Relaxed structures from a DFT study of an adlayer of acac on Co/Si-terminated CoSi(100)

They can include metastable forms and reference structures, such as a clean host or a free molecule. Learned potentials proposed many of the starting structures, and made any amorphous part.

A slab (C10Co64H14O4Si64), relaxed in rev-vdW-DF2 with the first 64 atoms held:
156
Lattice="12.4992 0 0 0 12.4992 0 0 0 27.5" pbc="T T F"
Co 0 2.219 6
Co 6.25 2.219 6
Co 3.125 5.344 6
Co 9.374 5.344 6
Co 0 8.469 6
Co 6.25 8.469 6
Co 3.125 11.594 6
Co 9.374 11.594 6
Si 0.983 0 6.055
Si 7.232 0 6.055
Si 4.107 3.125 6.055
Si 10.357 3.125 6.055
Si 0.983 6.25 6.055
Si 7.232 6.25 6.055
Si 4.107 9.374 6.055
Si 10.357 9.374 6.055
Si 4.687 0.58 6.874
Si 10.937 0.58 6.874
Co 2.468 1.562 6.929
Co 8.718 1.562 6.929
Si 1.562 3.704 6.874
Si 7.812 3.704 6.874
Co 5.593 4.687 6.929
Co 11.842 4.687 6.929
Si 4.687 6.829 6.874
Si 10.937 6.829 6.874
Co 2.468 7.812 6.929
Co 8.718 7.812 6.929
Si 1.562 9.954 6.874
Si 7.812 9.954 6.874
Co 5.593 10.937 6.929
Co 11.842 10.937 6.929
Co 4.687 2.468 8.21
Co 10.937 2.468 8.21
Co 1.562 5.593 8.21
Co 7.812 5.593 8.21
Co 4.687 8.718 8.21
Co 10.937 8.718 8.21
Co 1.562 11.842 8.21
Co 7.812 11.842 8.21
Si 0.58 1.562 8.264
Si 6.829 1.562 8.264
Si 3.704 4.687 8.264
Si 9.954 4.687 8.264
Si 0.58 7.812 8.264
Si 6.829 7.812 8.264
Si 3.704 10.937 8.264
Si 9.954 10.937 8.264
Co 5.344 0 9.138
Co 11.594 0 9.138
Si 3.125 0.983 9.084
Si 9.374 0.983 9.084
Co 2.219 3.125 9.138
Co 8.469 3.125 9.138
Si 0 4.107 9.084
Si 6.25 4.107 9.084
Co 5.344 6.25 9.138
Co 11.594 6.25 9.138
Si 3.125 7.232 9.084
Si 9.374 7.232 9.084
Co 2.219 9.374 9.138
Co 8.469 9.374 9.138
Si 0 10.357 9.084
Si 6.25 10.357 9.084
Co 0.015 2.217 10.43
Co 6.264 2.221 10.423
Co 3.136 5.337 10.419
Co 9.394 5.356 10.418
Co 0.015 8.467 10.43
Co 6.264 8.47 10.423
Co 3.136 11.587 10.419
Co 9.394 11.606 10.418
Si 7.238 0.014 10.493
Si 4.107 3.122 10.493
Si 10.363 3.117 10.498
Si 0.976 6.238 10.495
Si 7.238 6.264 10.493
Si 4.107 9.371 10.493
Si 10.363 9.367 10.498
Si 0.976 12.488 10.495
Si 4.697 0.57 11.293
Co 2.482 1.516 11.302
Co 8.733 1.552 11.322
Si 1.566 3.674 11.304
Si 7.815 3.716 11.282
Co 5.606 4.666 11.298
Co 11.855 4.661 11.332
Si 4.697 6.819 11.293
Co 2.483 7.766 11.302
Co 8.732 7.801 11.322
Si 1.566 9.923 11.303
Si 7.815 9.966 11.282
Co 5.606 10.916 11.298
Co 11.855 10.911 11.332
Si 10.954 0.556 11.354
Si 10.954 6.805 11.354
Co 4.748 2.483 12.606
Co 10.974 2.465 12.611
Co 1.588 5.565 12.597
Co 7.881 5.649 12.594
Co 4.748 8.733 12.606
Co 10.973 8.714 12.611
Co 1.588 11.814 12.597
Co 7.881 11.899 12.594
Si 9.998 4.699 12.795
Si 9.998 10.948 12.795
Si 0.582 1.522 12.861
Si 6.877 1.564 12.875
Si 3.73 4.661 12.855
Si 0.582 7.772 12.861
Si 6.877 7.813 12.875
Si 3.73 10.91 12.855
Si 3.222 0.906 13.435
Co 2.254 3.024 13.371
Co 8.457 3.142 13.369
Si 6.356 4.097 13.44
Co 5.345 6.201 13.392
Si 3.222 7.156 13.435
Co 2.254 9.274 13.371
Co 8.456 9.392 13.368
Si 6.356 10.347 13.44
Co 5.345 12.45 13.392
Co 11.632 6.087 13.539
Co 11.632 12.335 13.539
Si 9.441 1.04 13.612
Si 0.117 3.965 13.614
Si 9.44 7.289 13.612
Si 0.117 10.214 13.614
O 9.515 0.626 15.274
C 10.473 5.84 15.277
O 9.512 6.874 15.274
C 10.474 12.09 15.277
O 0.317 4.043 15.424
H 8.944 4.303 15.361
O 0.317 10.289 15.425
H 8.942 10.555 15.362
C 11.828 6.236 15.622
C 11.83 12.483 15.622
C 0.366 5.31 15.84
C 0.366 11.556 15.842
H 10.555 3.744 15.929
C 9.87 4.596 15.893
H 10.553 9.992 15.927
C 9.87 10.846 15.893
H 11.992 1.007 15.972
H 2.487 5.447 15.952
H 11.989 7.26 15.972
H 2.487 11.693 15.954
C 1.606 5.678 16.576
C 1.606 11.921 16.579
H 1.619 0.478 16.873
H 9.564 4.866 16.919
H 1.62 6.735 16.866
H 9.565 11.116 16.92
H 1.686 5.048 17.478
H 1.686 11.288 17.479

A slab (C10Co64H14O4Si64), relaxed in rev-vdW-DF2 with the first 64 atoms held:
156
Lattice="12.4992 0 0 0 12.4992 0 0 0 27.5" pbc="T T F"
Co 0 2.219 6
Co 6.25 2.219 6
Co 3.125 5.344 6
Co 9.374 5.344 6
Co 0 8.469 6
Co 6.25 8.469 6
Co 3.125 11.594 6
Co 9.374 11.594 6
Si 0.983 0 6.055
Si 7.232 0 6.055
Si 4.107 3.125 6.055
Si 10.357 3.125 6.055
Si 0.983 6.25 6.055
Si 7.232 6.25 6.055
Si 4.107 9.374 6.055
Si 10.357 9.374 6.055
Si 4.687 0.58 6.874
Si 10.937 0.58 6.874
Co 2.468 1.562 6.929
Co 8.718 1.562 6.929
Si 1.562 3.704 6.874
Si 7.812 3.704 6.874
Co 5.593 4.687 6.929
Co 11.842 4.687 6.929
Si 4.687 6.829 6.874
Si 10.937 6.829 6.874
Co 2.468 7.812 6.929
Co 8.718 7.812 6.929
Si 1.562 9.954 6.874
Si 7.812 9.954 6.874
Co 5.593 10.937 6.929
Co 11.842 10.937 6.929
Co 4.687 2.468 8.21
Co 10.937 2.468 8.21
Co 1.562 5.593 8.21
Co 7.812 5.593 8.21
Co 4.687 8.718 8.21
Co 10.937 8.718 8.21
Co 1.562 11.842 8.21
Co 7.812 11.842 8.21
Si 0.58 1.562 8.264
Si 6.829 1.562 8.264
Si 3.704 4.687 8.264
Si 9.954 4.687 8.264
Si 0.58 7.812 8.264
Si 6.829 7.812 8.264
Si 3.704 10.937 8.264
Si 9.954 10.937 8.264
Co 5.344 0 9.138
Co 11.594 0 9.138
Si 3.125 0.983 9.084
Si 9.374 0.983 9.084
Co 2.219 3.125 9.138
Co 8.469 3.125 9.138
Si 0 4.107 9.084
Si 6.25 4.107 9.084
Co 5.344 6.25 9.138
Co 11.594 6.25 9.138
Si 3.125 7.232 9.084
Si 9.374 7.232 9.084
Co 2.219 9.374 9.138
Co 8.469 9.374 9.138
Si 0 10.357 9.084
Si 6.25 10.357 9.084
Co 0.018 2.219 10.413
Co 6.267 2.234 10.428
Co 3.135 5.342 10.425
Co 9.389 5.342 10.419
Co 0.017 8.484 10.428
Co 6.268 8.468 10.413
Co 3.139 11.591 10.419
Co 9.384 11.592 10.425
Si 7.232 -0.001 10.492
Si 4.113 3.129 10.496
Si 10.359 3.121 10.483
Si 0.982 6.249 10.492
Si 7.229 6.244 10.505
Si 4.11 9.371 10.483
Si 10.362 9.379 10.496
Si 0.979 12.494 10.505
Si 4.69 0.569 11.302
Si 10.95 0.562 11.31
Co 2.475 1.534 11.309
Co 8.727 1.525 11.307
Si 1.565 3.693 11.301
Si 7.831 3.7 11.287
Co 11.859 4.664 11.305
Si 4.701 6.811 11.31
Si 10.94 6.819 11.302
Co 2.478 7.775 11.307
Co 8.724 7.783 11.309
Si 1.582 9.95 11.287
Si 7.815 9.943 11.301
Co 5.609 10.913 11.305
Co 5.612 4.671 11.387
Co 11.862 10.921 11.387
Co 4.738 2.471 12.587
Co 10.974 2.46 12.567
Co 1.608 5.626 12.616
Co 7.857 5.598 12.622
Co 4.725 8.709 12.567
Co 10.988 8.72 12.587
Co 1.608 11.847 12.622
Co 7.858 11.876 12.616
Si 3.716 4.682 12.783
Si 9.998 4.676 12.847
Si 3.748 10.926 12.847
Si 9.966 10.932 12.783
Si 0.599 1.519 12.871
Si 6.857 1.564 12.854
Si 0.608 7.814 12.854
Si 6.849 7.769 12.871
Co 8.514 3.073 13.333
Co 2.265 9.323 13.333
Co 2.209 3.071 13.405
Si 0.093 4.052 13.446
Co 11.594 6.196 13.408
Co 8.459 9.321 13.405
Si 6.342 10.302 13.446
Co 5.345 12.445 13.408
Si 3.216 0.946 13.46
Co 5.291 6.187 13.516
Si 9.466 7.196 13.46
Co 11.541 12.436 13.516
Si 9.438 0.943 13.553
Si 6.431 4.012 13.6
Si 3.188 7.192 13.553
Si 0.181 10.262 13.6
O 5.94 4.061 15.243
C 4.944 5.051 15.242
O 12.189 10.31 15.243
C 11.193 11.3 15.242
H 3.359 3.568 15.33
H 9.609 9.818 15.33
O 9.47 1.203 15.353
O 3.22 7.453 15.353
C 11.619 0.148 15.601
C 5.369 6.398 15.601
C 10.713 1.204 15.827
C 4.463 7.453 15.827
H 11.124 3.278 15.857
C 3.678 4.49 15.859
H 2.848 5.202 15.888
H 4.874 9.527 15.857
C 9.928 10.74 15.859
H 9.097 11.452 15.888
H 0.136 0.273 15.984
H 6.386 6.522 15.984
C 11.097 2.43 16.571
C 4.847 8.68 16.571
H 3.938 4.182 16.887
H 10.187 10.432 16.887
H 12.071 2.339 17.064
H 5.822 8.588 17.064
H 10.315 2.672 17.308
H 4.065 8.922 17.308

A slab (C10Co64H14O4Si64), relaxed in rev-vdW-DF2 with the first 64 atoms held:
156
Lattice="12.4992 0 0 0 12.4992 0 0 0 27.5" pbc="T T F"
Co 0 2.219 6
Co 6.25 2.219 6
Co 3.125 5.344 6
Co 9.374 5.344 6
Co 0 8.469 6
Co 6.25 8.469 6
Co 3.125 11.594 6
Co 9.374 11.594 6
Si 0.983 0 6.055
Si 7.232 0 6.055
Si 4.107 3.125 6.055
Si 10.357 3.125 6.055
Si 0.983 6.25 6.055
Si 7.232 6.25 6.055
Si 4.107 9.374 6.055
Si 10.357 9.374 6.055
Si 4.687 0.58 6.874
Si 10.937 0.58 6.874
Co 2.468 1.562 6.929
Co 8.718 1.562 6.929
Si 1.562 3.704 6.874
Si 7.812 3.704 6.874
Co 5.593 4.687 6.929
Co 11.842 4.687 6.929
Si 4.687 6.829 6.874
Si 10.937 6.829 6.874
Co 2.468 7.812 6.929
Co 8.718 7.812 6.929
Si 1.562 9.954 6.874
Si 7.812 9.954 6.874
Co 5.593 10.937 6.929
Co 11.842 10.937 6.929
Co 4.687 2.468 8.21
Co 10.937 2.468 8.21
Co 1.562 5.593 8.21
Co 7.812 5.593 8.21
Co 4.687 8.718 8.21
Co 10.937 8.718 8.21
Co 1.562 11.842 8.21
Co 7.812 11.842 8.21
Si 0.58 1.562 8.264
Si 6.829 1.562 8.264
Si 3.704 4.687 8.264
Si 9.954 4.687 8.264
Si 0.58 7.812 8.264
Si 6.829 7.812 8.264
Si 3.704 10.937 8.264
Si 9.954 10.937 8.264
Co 5.344 0 9.138
Co 11.594 0 9.138
Si 3.125 0.983 9.084
Si 9.374 0.983 9.084
Co 2.219 3.125 9.138
Co 8.469 3.125 9.138
Si 0 4.107 9.084
Si 6.25 4.107 9.084
Co 5.344 6.25 9.138
Co 11.594 6.25 9.138
Si 3.125 7.232 9.084
Si 9.374 7.232 9.084
Co 2.219 9.374 9.138
Co 8.469 9.374 9.138
Si 0 10.357 9.084
Si 6.25 10.357 9.084
Co 0.014 2.22 10.421
Co 6.272 2.235 10.429
Co 3.148 5.349 10.43
Co 9.361 5.333 10.436
Co 0.009 8.47 10.419
Co 6.262 8.466 10.42
Co 3.137 11.603 10.411
Co 9.391 11.587 10.419
Si 0.981 0.006 10.488
Si 7.231 -0.001 10.485
Si 4.111 3.13 10.493
Si 10.356 3.117 10.491
Si 7.221 6.214 10.55
Si 0.989 6.258 10.492
Si 4.113 9.382 10.473
Si 10.348 9.364 10.505
Si 4.698 0.543 11.333
Si 10.947 0.567 11.296
Co 2.469 1.541 11.311
Co 8.734 1.527 11.298
Si 1.575 3.713 11.28
Si 7.829 3.696 11.321
Co 11.861 4.657 11.289
Si 4.702 6.833 11.317
Si 10.949 6.811 11.285
Co 2.482 7.804 11.304
Si 7.822 9.944 11.279
Si 1.562 9.952 11.295
Co 5.608 10.922 11.312
Co 11.855 10.908 11.307
Co 5.611 4.665 11.401
Co 8.737 7.723 11.382
Co 4.69 2.421 12.564
Co 11.002 2.483 12.604
Co 1.631 5.644 12.61
Co 10.993 8.715 12.611
Co 4.72 8.792 12.582
Co 1.618 11.876 12.586
Co 7.843 11.854 12.589
Si 6.806 7.875 12.741
Si 9.993 4.666 12.817
Co 7.811 5.521 12.825
Si 3.73 10.955 12.773
Si 6.832 1.493 12.856
Si 0.63 1.559 12.861
Si 3.754 4.714 12.862
Si 0.626 7.814 12.871
Si 9.988 10.93 12.868
Co 8.499 9.335 13.304
Si 9.476 0.917 13.441
Co 8.494 3.011 13.395
Co 2.218 3.133 13.355
Si 0.111 4.074 13.434
Co 11.632 6.186 13.363
Co 2.217 9.356 13.41
Co 11.604 12.453 13.396
Si 6.302 3.833 13.533
Co 5.349 6.273 13.513
Si 3.237 7.251 13.458
Si 0.099 10.33 13.456
Co 5.364 12.333 13.529
Si 3.172 1.013 13.597
Si 9.544 7.171 13.561
Si 6.394 10.262 13.608
C 7.919 5.926 14.944
O 8.757 7.081 15.076
O 5.851 3.965 15.179
O 3.234 0.61 15.261
C 6.511 6.275 15.275
H 2.698 10.531 15.345
C 4.207 12.089 15.268
C 5.495 5.3 15.405
O 6.561 10.314 15.414
H 8.206 3.789 15.507
C 5.557 0 15.613
H 9.659 4.843 15.629
H 6.367 7.258 15.739
C 8.57 4.805 15.764
C 6.599 11.579 15.839
H 4.317 9.999 15.928
C 3.617 10.838 15.884
H 8.713 11.76 15.944
H 5.703 1.029 15.957
H 3.448 4.91 15.978
C 4.339 5.436 16.355
H 4.089 6.492 16.528
C 7.832 11.948 16.583
H 8.349 4.958 16.837
H 7.823 0.494 16.913
H 3.296 11.107 16.907
H 4.614 4.974 17.319
H 7.935 11.284 17.456

A slab (C15Co64H21O6Si64), relaxed in rev-vdW-DF2 with the first 64 atoms held:
170
Lattice="12.4992 0 0 0 12.4992 0 0 0 27.5" pbc="T T F"
Co 0 2.219 6
Co 6.25 2.219 6
Co 3.125 5.344 6
Co 9.374 5.344 6
Co 0 8.469 6
Co 6.25 8.469 6
Co 3.125 11.594 6
Co 9.374 11.594 6
Si 0.983 0 6.055
Si 7.232 0 6.055
Si 4.107 3.125 6.055
Si 10.357 3.125 6.055
Si 0.983 6.25 6.055
Si 7.232 6.25 6.055
Si 4.107 9.374 6.055
Si 10.357 9.374 6.055
Si 4.687 0.58 6.874
Si 10.937 0.58 6.874
Co 2.468 1.562 6.929
Co 8.718 1.562 6.929
Si 1.562 3.704 6.874
Si 7.812 3.704 6.874
Co 5.593 4.687 6.929
Co 11.842 4.687 6.929
Si 4.687 6.829 6.874
Si 10.937 6.829 6.874
Co 2.468 7.812 6.929
Co 8.718 7.812 6.929
Si 1.562 9.954 6.874
Si 7.812 9.954 6.874
Co 5.593 10.937 6.929
Co 11.842 10.937 6.929
Co 4.687 2.468 8.21
Co 10.937 2.468 8.21
Co 1.562 5.593 8.21
Co 7.812 5.593 8.21
Co 4.687 8.718 8.21
Co 10.937 8.718 8.21
Co 1.562 11.842 8.21
Co 7.812 11.842 8.21
Si 0.58 1.562 8.264
Si 6.829 1.562 8.264
Si 3.704 4.687 8.264
Si 9.954 4.687 8.264
Si 0.58 7.812 8.264
Si 6.829 7.812 8.264
Si 3.704 10.937 8.264
Si 9.954 10.937 8.264
Co 5.344 0 9.138
Co 11.594 0 9.138
Si 3.125 0.983 9.084
Si 9.374 0.983 9.084
Co 2.219 3.125 9.138
Co 8.469 3.125 9.138
Si 0 4.107 9.084
Si 6.25 4.107 9.084
Co 5.344 6.25 9.138
Co 11.594 6.25 9.138
Si 3.125 7.232 9.084
Si 9.374 7.232 9.084
Co 2.219 9.374 9.138
Co 8.469 9.374 9.138
Si 0 10.357 9.084
Si 6.25 10.357 9.084
Co 0.009 2.223 10.411
Co 6.265 2.215 10.425
Co 9.384 5.34 10.412
Co 3.139 5.361 10.422
Co 0.017 8.464 10.423
Co 6.237 8.457 10.434
Co 3.147 11.609 10.407
Co 9.395 11.616 10.419
Si 0.992 0.019 10.459
Si 4.104 3.124 10.502
Si 10.348 3.121 10.503
Si 7.225 6.236 10.49
Si 0.982 6.252 10.497
Si 4.1 9.341 10.548
Si 10.359 9.374 10.489
Si 7.235 12.497 10.507
Si 4.712 0.579 11.277
Si 10.953 0.567 11.297
Si 1.565 3.684 11.314
Si 7.817 3.684 11.318
Co 5.595 4.645 11.301
Co 11.835 4.658 11.306
Si 4.695 6.828 11.307
Si 10.941 6.825 11.282
Co 8.729 7.776 11.287
Si 1.576 9.944 11.291
Si 7.83 9.933 11.284
Co 11.849 10.909 11.29
Co 8.736 1.546 11.4
Co 2.495 1.558 11.365
Co 2.489 7.789 11.394
Co 5.617 10.848 11.368
Co 1.601 11.88 12.514
Co 4.726 2.502 12.628
Co 10.972 2.468 12.613
Co 1.561 5.549 12.57
Co 7.843 5.577 12.58
Co 11.002 8.755 12.604
Co 7.884 11.825 12.582
Si 0.59 1.576 12.749
Si 3.688 11.012 12.719
Si 6.848 1.576 12.81
Si 6.876 7.79 12.839
Co 4.703 8.688 12.834
Si 3.701 4.622 12.891
Si 9.974 4.642 12.86
Si 0.621 7.81 12.857
Si 10.006 10.947 12.89
Co 5.352 6.17 13.337
Co 5.39 12.459 13.296
Co 11.571 6.225 13.354
Si 9.467 7.168 13.42
Co 8.518 9.303 13.364
Si 0.13 10.336 13.42
Co 11.671 12.435 13.38
Co 2.138 3.026 13.535
Co 8.424 3.06 13.53
Si 3.188 6.996 13.536
Co 2.237 9.39 13.479
Si 6.442 10.302 13.543
Si 3.322 0.903 13.597
Si 9.572 0.879 13.621
Si 0.026 4.07 13.564
Si 6.297 4.065 13.575
C 4.784 9.162 14.95
O 5.622 10.326 15.048
H 0.26 0.316 15.244
O 2.808 0.904 15.239
C 1.783 1.866 15.21
O 2.73 7.17 15.189
C 3.368 9.502 15.241
O 9.112 0.952 15.271
C 8.102 1.928 15.27
H 6.557 0.413 15.398
O 6.365 4.332 15.397
O 12.498 4.251 15.423
C 2.357 8.515 15.367
C 2.156 3.232 15.591
C 8.52 3.28 15.607
H 6.502 8.05 15.632
H 4.98 7.105 15.744
H 3.196 10.493 15.681
C 0.518 1.254 15.785
H 12.149 1.92 15.783
C 5.427 8.104 15.849
C 6.846 1.356 15.893
H 5.994 2.044 15.888
C 7.608 4.326 15.858
H 8.19 6.354 15.862
H 3.146 3.355 16.045
H 9.542 3.416 15.975
C 1.152 4.147 16.023
H 0.314 8.12 15.966
C 1.198 8.677 16.314
H 0.931 9.737 16.426
C 8.018 5.545 16.603
H 0.747 0.95 16.822
H 2.039 5.882 16.783
H 7.102 1.098 16.936
H 5.31 8.426 16.902
C 1.399 5.063 17.164
H 8.938 5.396 17.18
H 7.199 5.884 17.254
H 1.479 8.284 17.308
H 0.459 5.5 17.524
H 1.938 4.559 17.978

A slab (C15Co64H21O6Si64), relaxed in rev-vdW-DF2 with the first 64 atoms held:
170
Lattice="12.4992 0 0 0 12.4992 0 0 0 27.5" pbc="T T F"
Co 0 2.219 6
Co 6.25 2.219 6
Co 3.125 5.344 6
Co 9.374 5.344 6
Co 0 8.469 6
Co 6.25 8.469 6
Co 3.125 11.594 6
Co 9.374 11.594 6
Si 0.983 0 6.055
Si 7.232 0 6.055
Si 4.107 3.125 6.055
Si 10.357 3.125 6.055
Si 0.983 6.25 6.055
Si 7.232 6.25 6.055
Si 4.107 9.374 6.055
Si 10.357 9.374 6.055
Si 4.687 0.58 6.874
Si 10.937 0.58 6.874
Co 2.468 1.562 6.929
Co 8.718 1.562 6.929
Si 1.562 3.704 6.874
Si 7.812 3.704 6.874
Co 5.593 4.687 6.929
Co 11.842 4.687 6.929
Si 4.687 6.829 6.874
Si 10.937 6.829 6.874
Co 2.468 7.812 6.929
Co 8.718 7.812 6.929
Si 1.562 9.954 6.874
Si 7.812 9.954 6.874
Co 5.593 10.937 6.929
Co 11.842 10.937 6.929
Co 4.687 2.468 8.21
Co 10.937 2.468 8.21
Co 1.562 5.593 8.21
Co 7.812 5.593 8.21
Co 4.687 8.718 8.21
Co 10.937 8.718 8.21
Co 1.562 11.842 8.21
Co 7.812 11.842 8.21
Si 0.58 1.562 8.264
Si 6.829 1.562 8.264
Si 3.704 4.687 8.264
Si 9.954 4.687 8.264
Si 0.58 7.812 8.264
Si 6.829 7.812 8.264
Si 3.704 10.937 8.264
Si 9.954 10.937 8.264
Co 5.344 0 9.138
Co 11.594 0 9.138
Si 3.125 0.983 9.084
Si 9.374 0.983 9.084
Co 2.219 3.125 9.138
Co 8.469 3.125 9.138
Si 0 4.107 9.084
Si 6.25 4.107 9.084
Co 5.344 6.25 9.138
Co 11.594 6.25 9.138
Si 3.125 7.232 9.084
Si 9.374 7.232 9.084
Co 2.219 9.374 9.138
Co 8.469 9.374 9.138
Si 0 10.357 9.084
Si 6.25 10.357 9.084
Si 0.99 0.008 10.443
Co 0.006 2.223 10.406
Co 6.262 2.211 10.431
Co 9.388 5.344 10.414
Co 3.135 5.355 10.43
Co 0.018 8.468 10.431
Co 6.24 8.459 10.437
Co 3.148 11.597 10.398
Co 9.394 11.612 10.422
Si 4.108 3.131 10.49
Si 10.346 3.129 10.484
Si 0.981 6.244 10.516
Si 7.226 6.239 10.487
Si 4.105 9.337 10.545
Si 10.364 9.381 10.498
Si 7.237 12.492 10.506
Si 4.715 0.579 11.278
Si 10.947 0.564 11.312
Co 2.488 1.567 11.305
Si 1.568 3.679 11.315
Si 7.818 3.682 11.316
Co 5.595 4.642 11.307
Co 11.839 4.659 11.308
Si 4.697 6.823 11.307
Si 10.945 6.827 11.288
Co 8.731 7.781 11.292
Si 1.577 9.942 11.291
Si 7.834 9.939 11.285
Co 11.847 10.943 11.326
Co 8.724 1.542 11.396
Co 2.489 7.78 11.409
Co 5.624 10.861 11.371
Co 1.607 11.894 12.515
Co 4.718 2.52 12.629
Co 10.945 2.469 12.567
Co 1.552 5.492 12.609
Co 7.839 5.58 12.574
Co 10.998 8.756 12.617
Co 7.886 11.836 12.598
Si 0.566 1.592 12.674
Si 3.69 10.966 12.689
Si 6.838 1.56 12.816
Si 6.878 7.79 12.844
Co 4.706 8.69 12.834
Si 3.684 4.603 12.909
Si 9.964 4.648 12.858
Si 0.619 7.792 12.864
Si 10.021 10.964 12.897
Co 5.352 6.164 13.337
Co 5.32 12.469 13.34
Si 3.235 0.888 13.409
Co 11.568 6.215 13.366
Si 9.466 7.17 13.425
Co 8.519 9.314 13.365
Si 0.135 10.323 13.427
Co 8.424 3.055 13.524
Si 3.197 6.992 13.535
Co 2.23 9.391 13.473
Si 6.444 10.303 13.537
Co 11.722 12.46 13.497
Si 9.569 0.897 13.628
Co 2.152 2.916 13.63
Si 12.461 4.045 13.609
Si 6.309 4.064 13.569
C 4.767 9.201 14.94
O 5.591 10.383 15.025
O 2.751 7.191 15.181
C 3.347 9.525 15.235
O 12.382 0.439 15.282
O 9.115 0.963 15.278
C 8.111 1.94 15.28
O 12.497 3.692 15.302
H 6.562 0.434 15.432
C 1.366 3.39 15.437
O 6.373 4.335 15.387
C 2.353 8.521 15.367
C 1.792 1.997 15.467
C 8.534 3.295 15.601
H 6.496 8.11 15.634
H 3.168 10.505 15.693
C 7.618 4.339 15.847
H 4.974 7.171 15.787
C 0.858 0.919 15.887
C 6.861 1.376 15.92
H 6.015 2.072 15.922
H 8.143 6.382 15.852
C 5.423 8.171 15.86
H 2.727 1.902 16.035
H 9.56 3.432 15.958
H 1.913 5.397 15.997
H 0.321 8.076 15.956
H 3.175 4.18 16.332
C 2.091 4.367 16.322
C 1.194 8.64 16.319
H 0.904 9.691 16.46
C 8.019 5.562 16.589
H 5.317 8.523 16.904
H 7.129 1.123 16.961
H 8.96 5.433 17.135
C 1.147 0.369 17.264
H 7.212 5.872 17.268
H 1.487 8.217 17.296
H 2.128 12.362 17.254
H 1.703 4.259 17.353
H 0.368 12.155 17.557
H 1.216 1.181 18.005
